Relaxed structures: amorphous P2Sr2O7 on 4H-SiC

The learned potential PET-MAD made the insulator by melting and quenching. DFT then relaxed each cell, the stacks only partly.

A periodic stack with two interfaces, and hydrogen caps where the channel is cut (C120H24O75P18Si120Sr18), relaxed in r2SCAN:
375
Lattice="9.2284 5.328 0 -9.2284 5.328 0 0 0 49.114" pbc="T T T"
Si 3.085 5.331 0.088
Si 1.558 7.989 0.086
Si 4.621 7.966 0.128
Si -3.055 5.339 0.329
C 7.69 4.448 0.535
C -3.07 1.772 0.634
C 0 1.792 0.567
C -4.595 4.425 0.648
C 1.546 4.444 0.621
C 4.617 4.431 0.61
C -1.507 4.452 0.611
C -6.122 7.078 0.647
C -3.05 7.124 0.591
C 0.017 7.112 0.607
C 1.52 9.776 0.586
C 3.083 7.108 0.724
Si -0.002 1.774 2.471
Si -7.705 4.449 2.492
Si -1.525 4.44 2.528
Si 1.541 4.441 2.501
Si 4.614 4.436 2.493
Si 7.694 4.444 2.453
Si -6.149 7.103 2.501
Si -3.071 7.116 2.517
Si 0.002 7.108 2.494
Si 6.158 7.096 2.509
Si -4.613 4.438 2.556
Si 3.076 7.099 2.567
C -1.538 0.888 3.142
C 1.538 0.888 3.142
C -6.152 3.552 3.142
C -3.076 3.552 3.142
C 0 3.552 3.142
C 3.076 3.552 3.142
C 6.152 3.552 3.142
C -4.614 6.216 3.142
C -1.538 6.216 3.142
C 1.538 6.216 3.142
C 4.614 6.216 3.142
C 0 8.88 3.142
Si -1.538 0.888 5.036
Si 1.538 0.888 5.036
Si -6.152 3.552 5.036
Si -3.076 3.552 5.036
Si 0 3.552 5.036
Si 3.076 3.552 5.036
Si 6.152 3.552 5.036
Si -4.614 6.216 5.036
Si -1.538 6.216 5.036
Si 1.538 6.216 5.036
Si 4.614 6.216 5.036
Si 0 8.88 5.036
C -3.076 1.776 5.666
C 0 1.776 5.666
C 3.076 1.776 5.666
C -7.69 4.44 5.666
C -4.614 4.44 5.666
C -1.538 4.44 5.666
C 1.538 4.44 5.666
C 4.614 4.44 5.666
C 7.69 4.44 5.666
C -3.076 7.104 5.666
C 0 7.104 5.666
C 3.076 7.104 5.666
Si -3.076 1.776 7.554
Si 0 1.776 7.554
Si 3.076 1.776 7.554
Si -7.69 4.44 7.554
Si -4.614 4.44 7.554
Si -1.538 4.44 7.554
Si 1.538 4.44 7.554
Si 4.614 4.44 7.554
Si 7.69 4.44 7.554
Si -3.076 7.104 7.554
Si 0 7.104 7.554
Si 3.076 7.104 7.554
C 0 0 8.178
C -4.614 2.664 8.178
C -1.538 2.664 8.178
C 1.538 2.664 8.178
C 4.614 2.664 8.178
C -6.152 5.328 8.178
C -3.076 5.328 8.178
C 0 5.328 8.178
C 3.076 5.328 8.178
C 6.152 5.328 8.178
C -1.538 7.992 8.178
C 1.538 7.992 8.178
Si 0 0 10.071
Si -4.614 2.664 10.071
Si -1.538 2.664 10.071
Si 1.538 2.664 10.071
Si 4.614 2.664 10.071
Si -6.152 5.328 10.071
Si -3.076 5.328 10.071
Si 0 5.328 10.071
Si 3.076 5.328 10.071
Si 6.152 5.328 10.071
Si -1.538 7.992 10.071
Si 1.538 7.992 10.071
C -3.076 1.776 10.702
C 0 1.776 10.702
C 3.076 1.776 10.702
C -7.69 4.44 10.702
C -4.614 4.44 10.702
C -1.538 4.44 10.702
C 1.538 4.44 10.702
C 4.614 4.44 10.702
C 7.69 4.44 10.702
C -3.076 7.104 10.702
C 0 7.104 10.702
C 3.076 7.104 10.702
H -3.076 1.776 11.772
H 0 1.776 11.772
H 3.076 1.776 11.772
H -7.69 4.44 11.772
H -4.614 4.44 11.772
H -1.538 4.44 11.772
H 1.538 4.44 11.772
H 4.614 4.44 11.772
H 7.69 4.44 11.772
H -3.076 7.104 11.772
H 0 7.104 11.772
H 3.076 7.104 11.772
H -3.076 1.776 15.632
H 0 1.776 15.632
H 3.076 1.776 15.632
H -7.69 4.44 15.632
H -4.614 4.44 15.632
H -1.538 4.44 15.632
H 1.538 4.44 15.632
H 4.614 4.44 15.632
H 7.69 4.44 15.632
H -3.076 7.104 15.632
H 0 7.104 15.632
H 3.076 7.104 15.632
C -3.076 1.776 16.702
C 0 1.776 16.702
C 3.076 1.776 16.702
C -7.69 4.44 16.702
C -4.614 4.44 16.702
C -1.538 4.44 16.702
C 1.538 4.44 16.702
C 4.614 4.44 16.702
C 7.69 4.44 16.702
C -3.076 7.104 16.702
C 0 7.104 16.702
C 3.076 7.104 16.702
Si 0 0 17.333
Si -4.614 2.664 17.333
Si -1.538 2.664 17.333
Si 1.538 2.664 17.333
Si 4.614 2.664 17.333
Si -6.152 5.328 17.333
Si -3.076 5.328 17.333
Si 0 5.328 17.333
Si 3.076 5.328 17.333
Si 6.152 5.328 17.333
Si -1.538 7.992 17.333
Si 1.538 7.992 17.333
C 0 0 19.227
C -4.614 2.664 19.227
C -1.538 2.664 19.227
C 1.538 2.664 19.227
C 4.614 2.664 19.227
C -6.152 5.328 19.227
C -3.076 5.328 19.227
C 0 5.328 19.227
C 3.076 5.328 19.227
C 6.152 5.328 19.227
C -1.538 7.992 19.227
C 1.538 7.992 19.227
Si -3.076 1.776 19.85
Si 0 1.776 19.85
Si 3.076 1.776 19.85
Si -7.69 4.44 19.85
Si -4.614 4.44 19.85
Si -1.538 4.44 19.85
Si 1.538 4.44 19.85
Si 4.614 4.44 19.85
Si 7.69 4.44 19.85
Si -3.076 7.104 19.85
Si 0 7.104 19.85
Si 3.076 7.104 19.85
C -3.076 1.776 21.738
C 0 1.776 21.738
C 3.076 1.776 21.738
C -7.69 4.44 21.738
C -4.614 4.44 21.738
C -1.538 4.44 21.738
C 1.538 4.44 21.738
C 4.614 4.44 21.738
C 7.69 4.44 21.738
C -3.076 7.104 21.738
C 0 7.104 21.738
C 3.076 7.104 21.738
Si -1.538 0.888 22.368
Si 1.538 0.888 22.368
Si -6.152 3.552 22.368
Si -3.076 3.552 22.368
Si 0 3.552 22.368
Si 3.076 3.552 22.368
Si 6.152 3.552 22.368
Si -4.614 6.216 22.368
Si -1.538 6.216 22.368
Si 1.538 6.216 22.368
Si 4.614 6.216 22.368
Si 0 8.88 22.368
C -1.538 0.888 24.262
C 1.538 0.888 24.262
C -6.152 3.552 24.262
C -3.076 3.552 24.262
C 0 3.552 24.262
C 3.076 3.552 24.262
C 6.152 3.552 24.262
C -4.614 6.216 24.262
C -1.538 6.216 24.262
C 1.538 6.216 24.262
C 4.614 6.216 24.262
C 0 8.88 24.262
Si -1.54 4.442 24.835
Si -0.007 1.776 24.865
Si 3.083 1.784 24.887
Si -7.692 4.442 24.869
Si -4.624 4.439 24.912
Si 1.539 4.436 24.878
Si 4.615 4.442 24.945
Si -3.074 7.114 24.921
Si 0 7.106 24.894
Si 3.078 7.102 24.915
Si 6.14 7.104 24.91
Si -1.539 9.757 24.926
C -1.553 4.442 26.688
C -7.697 4.463 26.727
C -3.102 1.795 26.813
C -0.027 1.782 26.754
C 3.082 1.793 26.765
C 1.513 4.414 26.76
C 4.614 4.449 26.845
C -3.076 7.107 26.825
C 0.011 7.089 26.768
C 3.069 7.1 26.789
C -1.53 9.745 26.837
C -4.641 4.444 26.876
Si -1.565 2.684 27.303
Si 1.536 2.656 27.332
Si -3.062 5.333 27.327
Si -0.011 5.319 27.285
Si -0.002 10.651 27.334
Si -6.201 5.363 27.359
Si 1.534 8.023 27.429
Si 4.616 2.684 27.54
Si 3.024 5.326 27.484
Si 6.165 5.341 27.51
Si 4.562 7.966 27.511
Si -1.509 7.962 27.568
O 0.223 0.223 29.022
O 1.482 2.388 29.012
O -1.506 2.962 29.014
O -2.796 5.125 29.015
O -0.238 5.12 28.972
O 2.774 5.264 29.038
O 1.509 8.214 28.985
O 6.296 5.458 29.083
O -6.464 5.555 29.061
O -1.382 7.753 29.133
O -4.643 7.907 29.138
O 4.522 7.976 29.137
P 1.492 0.945 29.631
P -1.503 4.432 29.605
Sr 4.46 4.843 30.627
Sr 0.694 6.949 30.67
P 4.321 7.94 30.768
Sr -1.531 1.05 30.903
Sr -4.311 6.215 30.879
O 1.368 0.983 31.104
O -1.464 4.504 31.069
O 3.103 7.11 31.123
O -4.975 4.048 31.198
O 5.553 7.191 31.268
O 6.816 4.222 31.572
O -0.699 7.919 32.557
P -2.013 8.594 32.64
O 4.093 3.842 32.864
O -3.18 7.537 32.892
O -5.455 6.693 33.205
O -0.864 0.884 33.577
P -4.676 7.945 33.599
O 7.049 4.083 34.039
Sr 1.654 1.036 34.322
P 7.778 5.326 34.628
O 4.755 2.771 35.077
O -0.11 9.993 35.292
O 6.895 5.847 35.717
O 0.501 2.357 36.161
O -1.147 7.976 36.272
O 1.362 8.458 36.59
P 0.006 9.034 36.59
Sr 4.639 4.497 36.758
O -6.91 6.269 37.029
O 2.572 3.489 37.142
P 1.658 2.307 37.178
P -2.135 7.21 37.329
Sr -1.458 1.787 37.704
O -0.37 9.857 37.805
O -4.686 2.85 37.952
O -3.04 8.259 37.968
O -1.305 6.437 38.319
O 0.837 2.422 38.6
Sr -6.788 4.262 38.581
O 5.894 5.584 38.801
O -2.497 3.46 39.132
P -3.998 3.264 39.217
O 3.504 5.349 39.678
P 4.888 5.818 39.918
Sr -1.528 9.464 39.945
O -4.65 4.417 39.96
O -0.582 1.132 40.144
P 0.858 1.717 40.086
O -7.296 6.011 40.089
O 4.96 7.363 40.316
Sr -2.406 5.645 40.475
O 1.734 8.388 40.787
O -0.547 7.333 41.01
O 1.022 2.795 41.133
O 5.564 5.128 41.208
Sr 1.514 5.242 41.495
P 0.523 8.211 41.748
O -0.98 4.531 42.012
O -0.173 9.559 42.03
Sr -5.5 3.236 42.46
O -3.848 5.497 42.458
O 3.596 5.978 42.534
Sr -0.71 1.142 42.836
P 5.035 5.574 42.772
O 1.065 7.503 42.987
O 5.874 6.811 43.081
P -0.937 4.494 43.514
O 5.308 4.394 43.631
P -3.591 5.559 43.952
O -1.364 3.159 44.111
O 0.435 4.888 44.053
O -1.936 5.59 44.144
O -4.161 4.302 44.598
O -3.967 6.845 44.638
O 0.854 1.143 45.147
O 7.778 5.641 45.237
O 0.425 9.333 45.333
Sr 0.266 7.038 45.517
O 3.173 7.103 45.484
Sr -3.178 2.077 45.657
P -0.032 0.032 45.762
Sr 6.2 3.617 45.856
Sr -6.02 6.708 45.976
Sr 0.156 3.41 46.12
P 3.12 7.096 46.961
O 0.003 0.152 47.348
O 0.066 5.382 47.428
O 6.008 5.455 47.415
O -1.414 7.944 47.369
O -4.549 7.955 47.445
O 1.782 2.653 47.51
O -1.712 2.808 47.454
O -6.037 5.101 47.522
O 3.09 5.641 47.528
O 1.83 7.8 47.514
O 4.371 7.835 47.56
Si -0.01 0.032 49.015
Si -1.567 2.677 49.044
Si 4.606 2.659 49.034
Si 6.13 5.345 48.998
Si 0.035 5.357 49.025
Si -1.489 7.997 48.964
Si 1.603 2.657 49.088
Si -6.141 5.318 49.074

A periodic stack with two interfaces, and hydrogen caps where the channel is cut (C120H24O75P18Si120Sr18), relaxed in r2SCAN:
375
Lattice="9.2284 5.328 0 -9.2284 5.328 0 0 0 47.7933" pbc="T T T"
Si -0.039 0.023 0.049
Si -6.121 5.332 0.035
Si -1.525 2.639 0.056
Si -4.613 2.697 0.1
Si -3.093 5.337 0.057
Si 6.179 5.328 0.066
C -1.523 4.441 0.547
C 1.531 9.758 0.509
C 4.637 4.424 0.58
C 1.547 4.456 0.567
C -6.15 7.101 0.59
C -3.083 7.093 0.627
C 3.074 7.113 0.605
C -3.087 1.787 0.654
C 0.006 1.784 0.663
C -4.615 4.451 0.715
C 7.693 4.454 0.689
C -0.017 7.116 0.655
Si 0.003 1.777 2.525
Si -1.53 4.442 2.503
Si 1.541 4.442 2.483
Si 4.621 4.429 2.494
Si 7.689 4.44 2.538
Si -6.148 7.104 2.485
Si -3.082 7.102 2.501
Si -0.003 7.105 2.518
Si 3.072 7.103 2.514
Si 6.151 7.102 2.539
Si 1.533 9.765 2.494
Si -4.615 4.449 2.561
C -1.538 0.888 3.142
C 1.538 0.888 3.142
C -6.152 3.552 3.142
C -3.076 3.552 3.142
C 0 3.552 3.142
C 3.076 3.552 3.142
C 6.152 3.552 3.142
C -4.614 6.216 3.142
C -1.538 6.216 3.142
C 1.538 6.216 3.142
C 4.614 6.216 3.142
C 0 8.88 3.142
Si -1.538 0.888 5.036
Si 1.538 0.888 5.036
Si -6.152 3.552 5.036
Si -3.076 3.552 5.036
Si 0 3.552 5.036
Si 3.076 3.552 5.036
Si 6.152 3.552 5.036
Si -4.614 6.216 5.036
Si -1.538 6.216 5.036
Si 1.538 6.216 5.036
Si 4.614 6.216 5.036
Si 0 8.88 5.036
C -3.076 1.776 5.666
C 0 1.776 5.666
C 3.076 1.776 5.666
C -7.69 4.44 5.666
C -4.614 4.44 5.666
C -1.538 4.44 5.666
C 1.538 4.44 5.666
C 4.614 4.44 5.666
C 7.69 4.44 5.666
C -3.076 7.104 5.666
C 0 7.104 5.666
C 3.076 7.104 5.666
Si -3.076 1.776 7.554
Si 0 1.776 7.554
Si 3.076 1.776 7.554
Si -7.69 4.44 7.554
Si -4.614 4.44 7.554
Si -1.538 4.44 7.554
Si 1.538 4.44 7.554
Si 4.614 4.44 7.554
Si 7.69 4.44 7.554
Si -3.076 7.104 7.554
Si 0 7.104 7.554
Si 3.076 7.104 7.554
C 0 0 8.178
C -4.614 2.664 8.178
C -1.538 2.664 8.178
C 1.538 2.664 8.178
C 4.614 2.664 8.178
C -6.152 5.328 8.178
C -3.076 5.328 8.178
C 0 5.328 8.178
C 3.076 5.328 8.178
C 6.152 5.328 8.178
C -1.538 7.992 8.178
C 1.538 7.992 8.178
Si 0 0 10.071
Si -4.614 2.664 10.071
Si -1.538 2.664 10.071
Si 1.538 2.664 10.071
Si 4.614 2.664 10.071
Si -6.152 5.328 10.071
Si -3.076 5.328 10.071
Si 0 5.328 10.071
Si 3.076 5.328 10.071
Si 6.152 5.328 10.071
Si -1.538 7.992 10.071
Si 1.538 7.992 10.071
C -3.076 1.776 10.702
C 0 1.776 10.702
C 3.076 1.776 10.702
C -7.69 4.44 10.702
C -4.614 4.44 10.702
C -1.538 4.44 10.702
C 1.538 4.44 10.702
C 4.614 4.44 10.702
C 7.69 4.44 10.702
C -3.076 7.104 10.702
C 0 7.104 10.702
C 3.076 7.104 10.702
H -3.076 1.776 11.772
H 0 1.776 11.772
H 3.076 1.776 11.772
H -7.69 4.44 11.772
H -4.614 4.44 11.772
H -1.538 4.44 11.772
H 1.538 4.44 11.772
H 4.614 4.44 11.772
H 7.69 4.44 11.772
H -3.076 7.104 11.772
H 0 7.104 11.772
H 3.076 7.104 11.772
H -3.076 1.776 15.632
H 0 1.776 15.632
H 3.076 1.776 15.632
H -7.69 4.44 15.632
H -4.614 4.44 15.632
H -1.538 4.44 15.632
H 1.538 4.44 15.632
H 4.614 4.44 15.632
H 7.69 4.44 15.632
H -3.076 7.104 15.632
H 0 7.104 15.632
H 3.076 7.104 15.632
C -3.076 1.776 16.702
C 0 1.776 16.702
C 3.076 1.776 16.702
C -7.69 4.44 16.702
C -4.614 4.44 16.702
C -1.538 4.44 16.702
C 1.538 4.44 16.702
C 4.614 4.44 16.702
C 7.69 4.44 16.702
C -3.076 7.104 16.702
C 0 7.104 16.702
C 3.076 7.104 16.702
Si 0 0 17.333
Si -4.614 2.664 17.333
Si -1.538 2.664 17.333
Si 1.538 2.664 17.333
Si 4.614 2.664 17.333
Si -6.152 5.328 17.333
Si -3.076 5.328 17.333
Si 0 5.328 17.333
Si 3.076 5.328 17.333
Si 6.152 5.328 17.333
Si -1.538 7.992 17.333
Si 1.538 7.992 17.333
C 0 0 19.227
C -4.614 2.664 19.227
C -1.538 2.664 19.227
C 1.538 2.664 19.227
C 4.614 2.664 19.227
C -6.152 5.328 19.227
C -3.076 5.328 19.227
C 0 5.328 19.227
C 3.076 5.328 19.227
C 6.152 5.328 19.227
C -1.538 7.992 19.227
C 1.538 7.992 19.227
Si -3.076 1.776 19.85
Si 0 1.776 19.85
Si 3.076 1.776 19.85
Si -7.69 4.44 19.85
Si -4.614 4.44 19.85
Si -1.538 4.44 19.85
Si 1.538 4.44 19.85
Si 4.614 4.44 19.85
Si 7.69 4.44 19.85
Si -3.076 7.104 19.85
Si 0 7.104 19.85
Si 3.076 7.104 19.85
C -3.076 1.776 21.738
C 0 1.776 21.738
C 3.076 1.776 21.738
C -7.69 4.44 21.738
C -4.614 4.44 21.738
C -1.538 4.44 21.738
C 1.538 4.44 21.738
C 4.614 4.44 21.738
C 7.69 4.44 21.738
C -3.076 7.104 21.738
C 0 7.104 21.738
C 3.076 7.104 21.738
Si -1.538 0.888 22.368
Si 1.538 0.888 22.368
Si -6.152 3.552 22.368
Si -3.076 3.552 22.368
Si 0 3.552 22.368
Si 3.076 3.552 22.368
Si 6.152 3.552 22.368
Si -4.614 6.216 22.368
Si -1.538 6.216 22.368
Si 1.538 6.216 22.368
Si 4.614 6.216 22.368
Si 0 8.88 22.368
C -1.538 0.888 24.262
C 1.538 0.888 24.262
C -6.152 3.552 24.262
C -3.076 3.552 24.262
C 0 3.552 24.262
C 3.076 3.552 24.262
C 6.152 3.552 24.262
C -4.614 6.216 24.262
C -1.538 6.216 24.262
C 1.538 6.216 24.262
C 4.614 6.216 24.262
C 0 8.88 24.262
Si 7.686 4.442 24.835
Si 3.074 7.107 24.849
Si -3.068 1.775 24.886
Si 0.005 1.781 24.911
Si -7.684 4.438 24.881
Si -4.606 4.439 24.944
Si -1.542 4.436 24.915
Si 1.536 4.423 24.882
Si 4.612 4.442 24.903
Si -6.152 7.102 24.946
Si -3.083 7.095 24.916
Si -0.006 7.105 24.857
C -3.051 1.762 26.747
C 7.684 4.438 26.685
C 3.052 7.102 26.697
C 0.008 1.776 26.811
C -1.532 4.437 26.822
C 1.532 4.415 26.767
C 4.607 4.454 26.836
C -3.08 7.097 26.819
C -0.014 7.115 26.751
C 1.535 9.754 26.786
C -4.597 4.414 26.855
C -6.154 7.099 26.855
Si 0.004 5.328 27.294
Si 6.173 5.344 27.337
Si 9.219 5.324 27.269
Si 3.046 5.353 27.293
Si -1.558 8.01 27.303
Si 1.546 7.979 27.305
Si 4.621 7.903 27.409
Si -1.549 2.647 27.491
Si -6.146 5.307 27.493
Si -4.613 7.982 27.524
Si 1.534 2.647 27.557
Si -3.056 5.322 27.554
O 4.551 7.526 28.943
O 6.494 5.179 29.014
O 2.736 5.499 28.982
O 0.222 5.553 29.003
O 1.514 7.709 29.027
O -1.49 8.308 29.003
O -0.193 10.472 28.966
O -1.585 2.631 29.077
O 4.699 2.75 29.112
O -6.283 5.176 29.084
O 1.463 2.72 29.184
O -2.968 5.356 29.169
P 1.51 6.264 29.589
P -1.476 9.789 29.571
Sr -4.653 3.938 30.332
Sr -0.585 3.827 30.708
Sr 3.376 3.814 30.773
Sr -7.768 5.957 30.801
Sr -3.084 7.277 31.023
O -1.357 9.763 31.038
O 1.512 6.093 31.061
O -5.498 6.709 31.817
O -0.258 1.826 32.223
O 5.154 3.831 32.276
O -6.335 4.466 32.406
O -3.814 4.958 32.423
O 1.636 3.443 32.556
P -5.234 5.496 32.759
O -1.404 6.803 32.764
Sr 6.76 5.289 33.193
P 0.491 2.643 33.325
Sr 1.375 5.803 33.728
O -0.444 3.766 33.805
O 3.85 6.64 33.812
O -0.75 8.931 34.023
Sr 3.791 3.012 34.091
P -1.277 7.515 34.105
O -5.282 5.907 34.22
O 1.126 1.732 34.359
O -3.07 1.943 34.676
Sr -2.637 4.569 34.775
O -2.784 7.485 34.771
P 4.651 7.309 34.913
Sr -7.242 4.54 35.053
O -0.512 6.609 35.051
O -4.979 3.397 35.298
O 6.084 4.483 35.543
O 2.633 4.586 35.615
O 1.938 6.94 36.026
P -3.181 8.401 36.119
O 4.352 6.435 36.3
O -4.575 7.913 36.444
P 2.854 5.818 36.497
O -1.458 4.707 36.967
O 0.428 9.438 36.957
O -2.15 8.213 37.188
O -6.844 5.535 37.439
Sr 7.614 5.556 37.382
Sr -0.086 6.961 37.521
O -0.042 2.682 37.629
P -1.308 3.478 37.84
O -2.54 2.577 37.857
Sr 2.495 2.64 37.855
O 2.759 5.497 37.969
P -7.877 4.613 38.115
Sr 4.294 7.883 38.701
O 1.995 8.733 38.806
O -8.811 5.366 39.088
O -1.171 4.15 39.342
O 6.604 4.955 39.594
O -0.968 7.359 39.83
O -5.941 7.191 40.117
O -3.447 7.022 40.264
O -3.494 3.825 40.411
O 4.559 3.888 40.618
O 4.732 6.373 40.596
P -2.022 4.007 40.66
P 5.577 5.124 40.71
P -1.97 6.961 40.868
P -4.788 7.651 40.929
Sr -0.628 9.759 40.99
O -1.786 5.461 41.325
O -1.428 3.017 41.604
O 6.3 5.091 42.057
O -1.889 7.846 42.068
O -4.759 7.396 42.407
Sr -3.511 2.215 42.691
O 3.542 4.239 43.972
O -4.528 4.367 44.101
O 7.644 6.218 44.11
O 4.046 6.705 44.147
O -0.257 7.354 44.161
Sr -2.855 8.547 44.224
Sr 2.941 1.979 44.429
O 1.69 5.885 44.354
P 3.238 5.552 44.602
P 0.606 6.72 45.153
P -1.539 0.917 45.578
P -4.551 4.388 45.569
O 1.472 2.578 46.127
O -5.843 5.146 46.135
O -0.005 5.623 46.115
O 1.418 7.705 46.106
O -4.587 7.886 46.065
O -0.29 0.186 46.175
O -1.575 2.366 46.181
O -4.572 2.971 46.234
O -3.315 5.138 46.184
O 3.279 5.426 46.17
O 6.419 5.504 46.181
O -1.625 8.139 46.216
Si 1.534 2.654 47.697
Si -4.598 7.959 47.657
Si 3.113 5.325 47.788
Si 0.015 5.38 47.775
Si 1.497 7.941 47.772
Si -1.57 8.017 47.77
